Relaxed structures: Fd-3m Lu2Sn2O7(110) on F-43m InP(110)

1 cell of Lu2Sn2O7(110) on 3 of InP(110), with [1-10] along [1-1-2]; the film is strained by −0.4% and −0.4% in the plane and +0.5% along its normal. The learned potential PET-MAD placed the film on the substrate, for up to three pairs of terminations. DFT then relaxed up to 6 Å on each side of the interface, with the rest of the substrate held and the rest of the film rigid, and the same atoms of each slab alone.

The interface (33 In, 20 Lu, 70 O, 33 P and 20 Sn atoms), relaxed in r2SCAN+rVV10:
176
Lattice="4.162 5.886 0 -8.3241 5.886 0 0 0 56" pbc="T T F"
P -2.083 4.235 7.318
P 2.079 4.235 7.318
P -2.083 10.121 7.318
In -4.165 5.468 7.979
In -0.003 5.468 7.979
In -4.165 11.354 7.979
In -2.078 2.93 9.539
In -6.24 8.816 9.539
In -2.078 8.816 9.539
P 0.002 1.466 9.639
P -4.16 7.352 9.639
P 0.002 7.352 9.639
P -2.08 4.383 11.672
P 2.082 4.383 11.672
In -4.16 5.865 11.732
In 0.002 5.865 11.732
P -2.08 10.269 11.672
In -4.16 11.752 11.732
P 0 1.472 13.778
In -2.081 2.943 13.778
In 2.081 2.943 13.778
P -4.162 7.357 13.778
P 0 7.357 13.778
In -2.081 8.829 13.778
In 0 0 15.86
P -6.243 4.414 15.86
P -2.081 4.415 15.86
P 2.081 4.415 15.86
In -4.162 5.886 15.86
In 0 5.886 15.86
P 0 1.472 17.941
In -2.081 2.943 17.941
In 2.081 2.943 17.941
P -4.162 7.357 17.941
P 0 7.357 17.941
In -2.081 8.829 17.941
In 0 0 20.021
P -6.243 4.414 20.021
P -2.081 4.415 20.021
P 2.081 4.415 20.021
In -4.162 5.886 20.021
In 0 5.886 20.021
P 0 1.472 22.102
In -2.081 2.943 22.102
In 2.081 2.943 22.102
P -4.162 7.357 22.102
P 0 7.357 22.102
In -2.081 8.829 22.102
P -6.2 4.454 24.104
In -4.108 5.87 24.124
P 2.095 4.406 24.219
In -8.307 5.891 24.181
In 0.003 5.852 24.195
P -2.073 4.332 24.294
P -4.123 7.564 26.017
In -1.943 8.844 26.136
P 0.063 1.474 26.295
In -2.11 2.784 26.407
In 2.075 3.07 26.43
P -0.016 7.193 26.372
In -3.974 5.882 27.804
In -4.124 11.391 28.009
P -6.03 4.449 28.135
P -2.07 4.305 28.515
In 0.111 5.778 28.575
P 2.174 4.246 28.726
O -2.612 3.788 29.965
O -0.305 7.054 30.157
Sn -3.508 6.865 30.411
Lu -0.682 9.166 30.357
O -2.716 8.785 30.881
O -5.055 5.378 30.962
O -5.114 7.962 31.474
O -3.779 11.465 31.852
O -2.483 6.125 32.006
O -1.913 1.359 32.052
Sn -6.176 6.428 32.196
Lu 0.15 6.571 32.237
Sn -4.054 9.521 32.153
O -4.144 2.936 32.326
Lu -1.993 3.544 32.26
O -0.072 4.443 32.349
Sn 3.264 6.506 33.648
O -7.229 7.412 33.598
O -5.271 10.194 33.595
O -3.041 8.756 33.732
O -5.113 5.811 33.795
Sn -3.076 6.58 33.882
Lu 0.955 3.718 34.051
Lu -0.857 9.419 34.145
O -1.125 2.604 34.238
O -2.85 4.583 34.209
O -1.122 7.043 34.205
O 1.334 6.049 34.252
O 4.012 5.976 35.584
O -3.812 7.117 35.691
Sn -1.988 3.592 35.76
O -0.194 4.537 35.794
Sn 0.102 6.546 35.754
Lu -6.192 6.559 35.775
O 0.342 8.575 35.784
O -6.164 8.752 35.837
Lu -4.103 9.512 35.767
O -2.012 10.227 35.857
O -1.081 2.675 37.315
O -2.9 4.529 37.319
O 1.261 6.014 37.318
O -1.08 7.074 37.319
Lu 1.13 3.602 37.554
Sn -3.032 6.546 37.554
Sn 3.211 6.545 37.555
Lu -0.95 9.49 37.553
O -4.982 6.012 37.79
O -7.325 7.073 37.792
O -3.16 8.562 37.793
O -4.982 10.414 37.789
Lu -1.99 3.604 39.374
O 0.093 4.333 39.373
O -2.285 6.039 39.374
Sn -6.152 6.546 39.374
Lu 0.087 6.548 39.372
O 2.464 7.054 39.374
O -5.864 8.543 39.373
O 0.086 8.758 39.374
Sn -4.072 9.49 39.374
O -2.283 10.437 39.377
O -4.982 6.014 40.958
O -7.323 7.074 40.958
O -3.162 8.562 40.954
O -4.981 10.415 40.959
Lu 1.131 3.604 41.193
Sn -3.032 6.545 41.194
Sn 3.211 6.546 41.193
Lu -0.951 9.488 41.193
O -1.079 2.676 41.432
O -2.901 4.528 41.429
O 1.261 6.012 41.43
O -1.082 7.073 41.432
Sn -1.959 3.6 42.995
O -0.178 4.529 42.986
Sn 0.105 6.516 42.999
Lu -6.226 6.577 43.03
O -3.837 7.115 43.024
O 0.391 8.54 42.961
Lu -4.125 9.553 43.038
O -2.021 10.247 42.961
O 3.925 6.038 43.108
O -6.177 8.771 43.064
O -2.928 4.565 44.487
O -1.129 7.106 44.49
O -1.087 2.661 44.557
O 1.278 6.003 44.56
Lu -0.861 9.426 44.608
Sn -3.077 6.578 44.804
Lu 1.086 3.632 44.993
O -5.038 5.937 45.124
Sn 3.15 6.588 45.071
O -3.126 8.64 45.127
O -7.376 7.107 45.304
O -5.008 10.451 45.3
O -2.301 6.027 46.547
O -0.123 8.902 46.519
Lu -2.035 3.622 46.611
O -0.059 4.444 46.556
Lu 0.054 6.58 46.61
Sn -6.049 6.573 46.759
O 2.195 7.264 46.765
O -5.877 8.556 46.849
Sn -4.065 9.381 46.76
O -2.69 10.717 47.295
O -4.841 6.026 48.285
O -3.145 8.424 48.285
Lu -0.927 9.467 48.317
Sn -2.806 6.382 48.425
O -2.897 4.339 48.622
O -0.912 7.151 48.621

The strained slab of Fd-3m Lu2Sn2O7(110) alone (20 Lu, 70 O and 20 Sn atoms), relaxed in r2SCAN+rVV10:
110
Lattice="4.162 5.886 0 -8.3241 5.886 0 0 0 32" pbc="T T F"
O -2.874 4.307 6.841
O -0.857 7.159 6.842
Sn -2.759 6.364 6.99
Lu -5.061 3.578 7.13
O -4.792 5.992 7.158
O -3.086 8.406 7.158
O -6.792 4.802 8.121
O -5.823 8.532 8.579
Sn -6.012 6.553 8.665
O 2.188 7.281 8.662
Sn -4.02 9.37 8.665
Lu -2.02 3.622 8.826
Lu 0.073 6.581 8.826
O -4.258 3.011 8.909
O -0.052 4.45 8.897
O -2.267 6.015 8.864
O -7.349 7.113 10.087
O -4.991 10.44 10.092
O -5.013 5.911 10.297
Sn 3.182 6.578 10.331
O -3.081 8.642 10.297
Lu 1.117 3.622 10.411
Sn -3.043 6.567 10.602
O -1.042 2.654 10.835
Lu -4.992 3.53 10.803
O 1.312 5.979 10.832
O -2.896 4.549 10.898
O -1.091 7.101 10.895
O 3.988 6.008 12.275
O -6.137 8.752 12.335
O -3.75 2.651 12.422
Sn -1.923 3.586 12.387
O -6.152 4.35 12.442
O -0.136 4.51 12.409
Sn 0.14 6.502 12.384
Lu -6.192 6.559 12.38
O -3.82 7.117 12.364
Lu -4.088 9.539 12.373
O -1.045 2.662 13.941
O -2.864 4.515 13.946
O 1.297 6 13.944
O -1.043 7.061 13.945
Lu -5.075 3.59 14.179
Lu 1.167 3.588 14.18
Sn -2.995 6.532 14.18
Sn 3.248 6.531 14.181
O -4.946 5.998 14.416
O -7.288 7.06 14.418
O -3.124 8.549 14.419
O -4.945 10.4 14.415
O -4.04 2.858 16
Lu -1.954 3.59 16
O 0.13 4.319 15.999
O -6.408 4.537 16.003
O -2.248 6.026 16
Sn -6.116 6.532 16
Lu 0.124 6.534 15.998
O 2.501 7.04 16
O -5.827 8.529 16
Sn -4.036 9.476 16
O -4.946 6 17.584
O -7.286 7.061 17.584
O -3.126 8.548 17.581
O -4.945 10.401 17.585
Sn -0.914 0.646 17.819
Lu -5.076 3.589 17.819
Lu 1.168 3.59 17.819
Sn -2.995 6.531 17.82
O -1.043 2.663 18.058
O -2.864 4.514 18.055
O 1.297 5.998 18.056
O -1.045 7.06 18.058
O -3.734 2.64 19.587
Sn -1.922 3.586 19.621
O -6.146 4.347 19.587
O -0.142 4.515 19.612
Sn 0.141 6.503 19.625
O 3.962 6.025 19.735
Lu -6.189 6.563 19.656
O -3.8 7.102 19.651
O -6.14 8.757 19.69
Lu -4.089 9.54 19.664
O -2.891 4.551 21.114
O -1.092 7.092 21.116
O -1.05 2.648 21.183
Lu -4.987 3.526 21.234
O 1.314 5.989 21.186
Sn -3.04 6.564 21.43
Lu 1.123 3.618 21.619
Sn 3.187 6.574 21.697
O -5.001 5.923 21.75
O -3.089 8.626 21.753
O -7.339 7.093 21.93
O -4.971 10.437 21.926
O -0.086 8.888 23.145
Lu -1.999 3.608 23.237
O -0.023 4.43 23.182
O -2.264 6.013 23.173
Lu 0.09 6.566 23.236
O -1.93 1.364 23.391
Sn -6.013 6.559 23.385
Sn -4.029 9.367 23.386
O -5.84 8.542 23.475
O -2.653 10.703 23.921
O -4.805 6.013 24.911
O -3.108 8.41 24.911
Lu -0.89 9.453 24.943
Sn -2.769 6.368 25.052
O -2.861 4.325 25.248
O -0.876 7.137 25.247
